Relaxed structures: Pbca HfO2(010) on Fm-3m ZrO2(110)

2 cells of HfO2(010) on 3 of ZrO2(110), with [100] along [001]; the film is strained by +3.4% and +0.9% in the plane and −1.8% along its normal. The learned potential PET-MAD placed the film on the substrate, for up to three pairs of terminations. DFT then relaxed up to 6 Å on each side of the interface, with the rest of the substrate held and the rest of the film rigid, and the same atoms of each slab alone.

The interface (32 Hf, 130 O and 33 Zr atoms), relaxed in r2SCAN+rVV10:
195
Lattice="0 5.0807 0 -10.7778 0 0 0 0 51.84" pbc="T T F"
O -8.981 1.227 6.523
O -5.389 1.227 6.523
O -1.796 1.227 6.523
O -8.982 3.863 6.522
O -5.389 3.863 6.522
O -1.797 3.863 6.522
Zr -7.184 5.079 6.786
Zr -3.592 5.079 6.786
Zr 0.001 5.079 6.786
Zr -8.98 2.539 8.177
Zr -5.387 2.539 8.177
Zr -1.795 2.539 8.177
O -7.184 1.272 8.359
O -3.592 1.272 8.359
O 0.001 1.272 8.359
O -10.776 3.796 8.358
O -7.184 3.796 8.358
O -3.591 3.796 8.358
Zr -7.186 0 10.226
Zr -3.593 0 10.226
Zr 0 0 10.226
O -8.981 1.271 10.153
O -5.388 1.271 10.153
O -1.796 1.271 10.153
O -8.981 3.819 10.153
O -5.389 3.819 10.153
O -1.796 3.819 10.153
O -7.185 1.27 11.942
O -3.593 1.27 11.942
O 0 1.27 11.942
Zr -8.982 2.54 11.942
Zr -5.389 2.54 11.942
Zr -1.796 2.54 11.942
O -7.185 3.811 11.942
O -3.593 3.811 11.942
O 0 3.811 11.942
Zr -7.185 0 13.738
Zr -3.593 0 13.738
Zr 0 0 13.738
O -8.982 1.27 13.738
O -5.389 1.27 13.738
O -1.796 1.27 13.738
O -8.982 3.811 13.738
O -5.389 3.811 13.738
O -1.796 3.811 13.738
O -7.185 1.27 15.534
O -3.593 1.27 15.534
O 0 1.27 15.534
Zr -8.982 2.54 15.534
Zr -5.389 2.54 15.534
Zr -1.796 2.54 15.534
O -7.185 3.811 15.534
O -3.593 3.811 15.534
O 0 3.811 15.534
Zr -7.185 0 17.331
Zr -3.593 0 17.331
Zr 0 0 17.331
O -8.982 1.27 17.331
O -5.389 1.27 17.331
O -1.796 1.27 17.331
O -8.982 3.811 17.331
O -5.389 3.811 17.331
O -1.796 3.811 17.331
O -7.185 1.27 19.127
O -3.593 1.27 19.127
O 0 1.27 19.127
Zr -8.982 2.54 19.127
Zr -5.389 2.54 19.127
Zr -1.796 2.54 19.127
O -7.185 3.811 19.127
O -3.593 3.811 19.127
O 0 3.811 19.127
Zr -10.713 0.045 20.943
O -8.933 1.194 20.896
O -1.704 1.199 20.93
O -1.99 3.721 20.911
O -5.264 3.815 20.861
Zr -7.135 5.064 20.938
Zr -3.596 5.058 20.911
O -5.602 1.354 21.017
O -8.948 3.749 20.996
O -3.658 1.362 22.471
O -10.657 1.396 22.692
Zr -1.833 2.404 22.655
Zr -9.092 2.707 22.745
O -0.3 3.896 22.673
Zr -5.444 2.564 22.797
O -6.628 4.285 22.805
O -7.405 1.708 23.115
O -3.579 3.796 23.165
O -8.908 4.353 23.849
O -1.835 0.976 24.162
Zr -10.758 0.04 24.459
O -5.264 1.372 24.472
Zr -3.657 0.202 24.596
Zr -7.228 0.259 24.771
O -9.691 1.373 25.442
O -0.774 3.709 25.529
O -5.854 4.072 25.501
O -8.338 4.34 26.338
O -7.247 1.617 26.395
O -2.815 1.946 26.373
O -3.261 4.505 26.386
Hf -6.775 3.44 27.237
Hf -1.65 3.37 27.258
Hf -9.08 0.954 27.354
Hf -3.741 0.907 27.753
O -10.674 2.224 28.167
O -10.74 4.776 28.195
O -5.214 2.235 28.308
O -5.417 4.74 28.3
O -8.057 2.251 28.697
O -2.516 4.683 28.793
O -7.962 4.778 28.765
O -2.613 2.178 28.921
Hf -6.519 0.973 29.617
Hf -0.974 0.953 29.635
Hf -9.555 3.523 29.572
Hf -4.191 3.503 29.726
O -4.603 0.378 30.526
O -9.99 0.333 30.563
O -5.971 2.88 30.588
O -0.539 2.872 30.574
O -8.641 2.874 31.334
O -7.295 0.348 31.378
O -1.921 0.348 31.367
O -3.292 2.912 31.425
Hf -9.122 0.968 32.3
Hf -3.733 0.968 32.3
Hf -6.838 3.512 32.299
Hf -1.449 3.512 32.299
O -10.748 2.197 33.177
O -5.359 2.197 33.177
O -10.6 4.738 33.178
O -5.211 4.738 33.178
O -7.906 2.219 33.659
O -2.517 2.219 33.659
O -8.053 4.757 33.658
O -2.664 4.757 33.658
Hf -6.426 0.906 34.537
Hf -1.038 0.906 34.537
Hf -9.531 3.446 34.537
Hf -4.142 3.446 34.537
O -10.002 1.53 35.461
O -4.613 1.53 35.461
O -5.963 4.069 35.459
O -0.574 4.069 35.459
O -7.308 1.531 36.268
O -1.919 1.531 36.268
O -8.657 4.069 36.27
O -3.268 4.069 36.27
Hf -9.119 0.903 37.192
Hf -3.73 0.903 37.192
Hf -6.836 3.447 37.193
Hf -1.447 3.447 37.193
O -10.598 2.216 38.069
O -5.209 2.216 38.069
O -10.747 4.756 38.071
O -5.358 4.756 38.071
O -8.053 2.198 38.55
O -2.664 2.198 38.55
O -7.905 4.739 38.551
O -2.516 4.739 38.551
Hf -6.426 0.97 39.428
Hf -1.038 0.97 39.428
Hf -9.531 3.51 39.429
Hf -4.142 3.51 39.429
O -9.988 0.349 40.352
O -4.599 0.349 40.352
O -5.969 2.889 40.35
O -0.58 2.889 40.35
O -7.318 0.325 41.168
O -1.929 0.325 41.168
O -8.639 2.865 41.17
O -3.251 2.865 41.17
Hf -9.07 0.952 42.095
Hf -3.681 0.952 42.095
Hf -6.886 3.493 42.096
Hf -1.497 3.493 42.096
O -10.686 2.249 42.878
O -5.297 2.249 42.878
O -10.658 4.788 42.879
O -5.269 4.788 42.879
O -7.849 2.172 43.531
O -2.46 2.172 43.531
O -8.106 4.713 43.53
O -2.717 4.713 43.53
Hf -6.255 0.867 44.287
Hf -0.866 0.867 44.287
Hf -9.7 3.406 44.287
Hf -4.311 3.406 44.287
O -10.226 1.789 45.3
O -4.837 1.789 45.3
O -5.728 4.329 45.302
O -0.34 4.329 45.302

The strained slab of Pbca HfO2(010) alone (32 Hf and 64 O atoms), relaxed in r2SCAN+rVV10:
96
Lattice="0 5.0807 0 -10.7778 0 0 0 0 32" pbc="T T F"
O -7.503 1.763 6.594
O -2.115 1.763 6.594
O -8.458 4.303 6.594
O -3.069 4.303 6.594
Hf -8.951 0.869 7.578
Hf -3.563 0.869 7.578
Hf -7.01 3.41 7.579
Hf -1.621 3.41 7.579
O -10.545 2.168 8.351
O -5.156 2.168 8.351
O -5.417 4.709 8.35
O -0.028 4.709 8.35
O -8 2.248 8.993
O -2.611 2.248 8.993
O -7.962 4.788 8.993
O -2.573 4.788 8.993
Hf -6.382 0.95 9.772
Hf -0.993 0.95 9.772
Hf -9.581 3.49 9.773
Hf -4.192 3.49 9.773
O -10.013 0.324 10.702
O -4.625 0.324 10.701
O -5.95 2.865 10.701
O -0.561 2.865 10.701
O -7.294 0.349 11.518
O -1.905 0.349 11.518
O -8.669 2.89 11.519
O -3.28 2.89 11.519
Hf -9.124 0.962 12.436
Hf -3.735 0.962 12.436
Hf -6.84 3.507 12.435
Hf -1.451 3.507 12.435
O -10.75 2.192 13.313
O -5.361 2.192 13.313
O -10.602 4.733 13.314
O -5.213 4.733 13.314
O -7.907 2.213 13.795
O -2.518 2.213 13.795
O -8.055 4.752 13.794
O -2.666 4.752 13.794
Hf -6.428 0.9 14.672
Hf -1.039 0.9 14.672
Hf -9.532 3.44 14.673
Hf -4.144 3.44 14.673
O -10.004 1.525 15.597
O -4.615 1.525 15.597
O -5.964 4.064 15.594
O -0.575 4.064 15.594
O -7.31 1.525 16.404
O -1.921 1.525 16.404
O -8.658 4.064 16.406
O -3.269 4.064 16.406
Hf -9.121 0.898 17.328
Hf -3.732 0.898 17.328
Hf -6.838 3.441 17.328
Hf -1.449 3.441 17.328
O -10.6 2.211 18.205
O -5.211 2.211 18.205
O -10.749 4.75 18.207
O -5.36 4.75 18.207
O -8.055 2.193 18.686
O -2.666 2.193 18.686
O -7.907 4.734 18.686
O -2.518 4.734 18.686
Hf -6.428 0.964 19.564
Hf -1.039 0.964 19.564
Hf -9.533 3.504 19.565
Hf -4.144 3.504 19.565
O -9.99 0.343 20.488
O -4.601 0.343 20.488
O -5.971 2.883 20.486
O -0.582 2.883 20.486
O -7.319 0.32 21.304
O -1.93 0.32 21.304
O -8.641 2.86 21.306
O -3.252 2.86 21.306
Hf -9.071 0.947 22.23
Hf -3.682 0.947 22.23
Hf -6.887 3.488 22.232
Hf -1.498 3.488 22.232
O -10.688 2.244 23.014
O -5.299 2.244 23.014
O -10.659 4.783 23.015
O -5.27 4.783 23.015
O -7.85 2.166 23.667
O -2.462 2.166 23.667
O -8.108 4.708 23.666
O -2.719 4.708 23.666
Hf -6.257 0.862 24.422
Hf -0.868 0.862 24.422
Hf -9.702 3.401 24.423
Hf -4.313 3.401 24.423
O -10.228 1.783 25.436
O -4.839 1.783 25.436
O -5.73 4.324 25.438
O -0.341 4.324 25.438
